Ta4Nb3 (P6/mmm)

Ta4Nb3 was modelled from Ta4V3 (P6/mmm; itself a constructed crystal) by replacing V by Nb.

How was it computed?
Our DFT code relaxed the cell in r2SCAN, with our DFT code's soft PAW datasets, plane waves to 500 eV, Gaussian smearing of 0.1 eV. A copy was also relaxed with the hybrid HSE06 (our DFT code), PBEsol (our DFT code) and the machine-learned potential PET-MAD-S 1.6.

Computing times, on virtual CPUs of a shared AMD EPYC server
Method | k-points | One run
r2SCAN (our DFT code) | 10×10×8 | 40 s on 1 CPU
PBEsol (our DFT code) | 10×10×8 | 34 s on 1 CPU
TPSS (VASP) | 10×10×8 | not given
r2SCAN-L (VASP) | 10×10×8 | not given
HSE06 (our DFT code) | 8×8×7 | 31 s on 8 CPUs
PET-MAD-S 1.6 | n/a | under 1 s on 1 CPU
PBEsol+DMFT (w2dynamics) | 10×10×8 | not given
One run is the wall time to compute the 7-atom cell from scratch, at fixed geometry with those k-points, plus any analysis of its bands, orbitals and charges, which differs between methods. DMFT's k-points and times are for primitive cells, which can have fewer atoms, and one run covers its bands and all the iterations of its loop.

HSE06 tends to make a metal's bands too wide and its moments too large, so a GGA is often nearer to measurement. The density of states is a broadened average over interpolated bands, and can be 20% or more from the value at the Fermi level itself.

What does the calculation predict?
Property | r2SCAN | HSE06 | PBEsol | PET-MAD-S 1.6
Formation energy (eV/atom) | 0.134 | 0.090 | 0.148 | 0.118
Volume per atom (Å³) | 18.45 | 18.37 | 18.04 | 18.40
Bulk modulus (GPa) | 190 | 197 | 194 | 154
Density of states at E_F (states/eV per atom) | 0.90 | 0.65 | 0.99 | n/a
Shear modulus (GPa) | 50 | 54 | 50 | 57
Debye temperature from elasticity (K) | 251 | 260 | 250 | 266
Highest phonon at Γ (cm⁻¹) | n/a | 322 | 326 | 304

It has no band gap in r2SCAN, and the states at the Fermi level are mainly Ta d and Nb d. It has none in HSE06 either. Dynamical mean-field theory (PBEsol+DMFT in w2dynamics; U = 3 eV and J = 0.48 eV on Nb d) describes the paramagnet at 600 K. Such results depend on U and J. The paramagnet is a Fermi liquid. It has a mass enhancement of 1.0 and no large unscreened d moment.

What is known of its stability?
At 0 K, PBEsol finds no imaginary vibration at the zone centre. In r2SCAN it is unstable against its elements.

Where are the atoms?
data_Ta4Nb3
_symmetry_space_group_name_H-M 'P6/mmm'
_symmetry_Int_Tables_number 191
_cell_length_a 5.218
_cell_length_b 5.218
_cell_length_c 5.478
_cell_angle_alpha 90
_cell_angle_beta 90
_cell_angle_gamma 120
loop_
_atom_site_label
_atom_site_fract_x
_atom_site_fract_y
_atom_site_fract_z
Nb1 0 0.5 0.5
Ta1 0.3333 0.6667 0
Ta2 0 0 0.235